Relaxed surfaces of LuAsO4 (I41/amd)

Miller indices refer to the conventional cell with roughly a = 7.0 Å, c = 6.2 Å. A slab's termination, or an adsorbate's site, needn't be the most stable one. Unless it was free, the lattice is the bulk crystal's, which may come from another functional.

A (100) slab (6 As, 6 Lu and 24 O atoms), relaxed in r2SCAN:
36
Lattice="6.2334 0 0 0 6.9577 0 0 0 24.744" pbc="T T F"
O 2.705 1.739 7.633
O 3.529 5.218 7.633
O 5.053 0.49 8.795
As 3.889 1.739 8.799
O 5.053 2.989 8.795
O 1.18 3.968 8.795
As 2.345 5.218 8.799
O 1.18 6.468 8.795
Lu 0.851 1.739 8.967
Lu 5.382 5.218 8.967
O 2.868 1.739 10.182
O 3.365 5.218 10.182
O 0.357 1.739 11.106
O 5.877 5.218 11.106
O 4.378 0.459 12.372
Lu 2.381 1.739 12.372
As 5.472 1.739 12.372
O 4.378 3.019 12.372
O 1.856 3.938 12.372
As 0.762 5.218 12.372
Lu 3.853 5.218 12.372
O 1.856 6.498 12.372
O 0.357 1.739 13.638
O 5.877 5.218 13.638
O 2.868 1.739 14.562
O 3.365 5.218 14.562
Lu 0.851 1.739 15.777
Lu 5.382 5.218 15.777
O 5.053 0.49 15.949
As 3.889 1.739 15.945
O 5.053 2.989 15.949
O 1.18 3.968 15.949
As 2.345 5.218 15.945
O 1.18 6.468 15.949
O 2.705 1.739 17.111
O 3.529 5.218 17.111

A (310) slab (10 As, 10 Lu and 40 O atoms), relaxed in r2SCAN:
60
Lattice="6.2334 0 0 -3.1167 11.0011 0 0 0 27.5566" pbc="T T F"
O -0.546 7.991 7.644
O 2.002 9.275 8.276
O 0.346 4.483 8.729
As 0.733 8.255 8.707
Lu 3.847 8.144 8.946
O 1.781 6.948 9.154
O 4.235 6.054 9.427
As -0.818 4.877 9.841
O 5.811 1.209 9.857
Lu 2.2 4.941 9.998
O -0.293 8.704 10.031
O 4.251 3.703 10.237
O 1.918 2.784 10.537
O 3.434 8.921 10.936
As 0.76 1.607 10.953
Lu 3.955 1.672 11.112
O 0.195 5.319 11.152
O 1.929 0.419 11.328
O 1.235 10.562 11.775
O 2.737 5.641 12.016
As 2.333 9.344 12.15
Lu -0.769 9.356 12.104
O -0.245 2.072 12.26
O 1.227 8.133 12.546
O -1.278 7.252 12.802
O 3.477 2.356 13.135
Lu 0.72 6.049 13.219
As 3.864 6.039 13.213
O 3.456 9.757 13.333
O -1.274 4.829 13.628
O 1.274 3.972 13.929
O -0.34 10.045 14.224
Lu -0.72 2.752 14.337
As 2.369 2.762 14.343
O 2.756 6.445 14.421
O 1.278 1.549 14.754
O 5.007 0.668 15.011
O 0.245 6.728 15.296
As 0.784 10.458 15.407
O 3.497 3.159 15.54
Lu -2.347 10.446 15.452
O 1.881 9.24 15.781
O -1.929 8.382 16.229
O -0.195 3.482 16.404
Lu 2.279 7.129 16.445
As -0.76 7.194 16.603
O -0.317 10.881 16.621
O 4.316 6.017 17.019
O 1.982 5.098 17.32
O 0.293 0.097 17.525
Lu 4.034 3.859 17.559
As 0.818 3.924 17.716
O 0.422 7.592 17.699
O 1.998 2.747 18.129
O 4.452 1.853 18.402
Lu 2.386 0.657 18.611
As 5.5 0.546 18.849
O -0.346 4.318 18.827
O 1.115 10.527 19.28
O 0.546 0.81 19.912
